Relaxed surfaces of InTaSe2 (P-6m2)

Miller indices refer to the conventional cell with roughly a = 3.4 Å, c = 9.1 Å. A slab's termination, or an adsorbate's site, needn't be the most stable one. Unless it was free, the lattice is the bulk crystal's, which may come from another functional.

A (0001) slab with Se2Ta beyond the crystal's formula (1 In, 4 Se and 2 Ta atoms), relaxed in PBEsol:
7
Lattice="3.3859 0 0 -1.693 2.9323 0 0 0 27.4898" pbc="T T F"
Se 0 0 7.445
Ta 0 1.955 9.115
Se 0 0 10.788
In 0 0 13.745
Se 0 0 16.702
Ta 0 1.955 18.374
Se 0 0 20.045

A (0001) slab (4 In, 8 Se and 4 Ta atoms), relaxed in PBEsol:
16
Lattice="3.3859 0 0 0 5.8646 0 0 0 33.402" pbc="T T F"
In 0 1.631 8.264
Se 1.693 2.728 10.387
Se 0 5.586 10.357
Ta 0 1.688 12.055
Ta 1.693 4.676 12.069
Se 1.693 2.691 13.712
Se 0 5.63 13.741
In 1.693 2.754 16.701
In 0 5.695 16.701
Se 1.693 2.691 19.69
Se 0 5.63 19.661
Ta 0 1.688 21.347
Ta 1.693 4.676 21.333
Se 1.693 2.728 23.015
Se 0 5.586 23.045
In 0 1.631 25.138

A (0001) slab with In beyond the crystal's formula (2 In, 2 Se and 1 Ta atoms), relaxed in PBEsol:
5
Lattice="3.3859 0 0 -1.693 2.9323 0 0 0 24.151" pbc="T T F"
In 0 0 7.576
Se 0 0 10.407
Ta 0 1.955 12.076
Se 0 0 13.744
In 0 0 16.575
